Relaxed point defects in TlInTe2 (I4/mcm)

Each is one defect in a periodic cell, named by the atoms that it adds and removes. Nearby atoms may have rearranged, and its site needn't be the most stable one. Unless it was free, the lattice is the bulk crystal's, which may come from another functional.

One In vacancy (In15Te32Tl16, net moment 0.5 μB), relaxed in r2SCAN:
63
Lattice="8.6576 -8.6576 7.2782 17.3152 0 14.5564 -17.3152 17.3152 0" pbc="T T T"
Tl 0.144 0.288 1.831
Tl -4.041 4.473 1.831
Te 2.765 -1.529 3.64
Te -5.858 7.094 3.64
Te 1.635 2.693 3.757
Te -1.636 5.963 3.757
In -8.73 12.914 5.207
In 0.001 4.33 5.289
Tl 0.079 0.098 5.44
Tl -4.23 4.408 5.44
In 4.261 0.053 5.454
In -4.276 8.59 5.454
Te 5.815 -1.494 7.249
Te -1.539 2.79 7.196
Te 1.541 5.87 7.194
Te -5.823 10.143 7.249
Te 2.761 1.561 7.311
Te -2.768 7.09 7.311
Te -7.511 14.133 7.509
Te 7.824 -5.163 7.798
In 0.004 4.333 8.971
Tl 8.554 -0.313 9.142
In 4.299 0.033 9.107
Tl 4.378 4.461 9.065
In -4.296 8.628 9.107
Tl 0.132 8.706 9.065
Tl -4.642 12.883 9.142
Te 1.537 2.765 10.803
Te -1.564 5.866 10.803
Te 11.418 -1.568 10.95
Te 5.879 1.525 10.929
Te 10.18 2.784 10.94
Te 7.123 5.877 10.929
Te 2.812 7.141 10.914
Te -2.804 10.208 10.929
Te 1.548 11.452 10.929
Te -1.545 14.509 10.94
Tl 12.898 -4.421 12.741
Tl 8.565 -0.089 12.741
In 12.963 -0.024 12.749
Tl 4.394 4.259 12.747
Tl -0.07 8.723 12.747
In 4.352 8.681 12.741
In 8.637 4.326 12.753
In -0.003 12.965 12.753
Te 15.784 -5.88 14.578
Te 14.56 -1.482 14.573
Te 11.505 1.574 14.573
Te 7.107 2.797 14.578
Te 10.184 5.864 14.566
Te 5.799 7.078 14.568
Te 2.749 10.128 14.568
Te 1.535 14.513 14.566
Tl 8.524 8.634 16.328
Tl 4.305 12.853 16.328
In 17.312 -4.329 16.396
In 13.027 0.041 16.398
In 8.657 4.325 16.396
In 4.288 8.617 16.4
Te 14.561 1.574 18.217
Te 5.844 10.173 18.199
Tl 21.447 -4.258 19.996
Tl 8.728 8.461 19.996
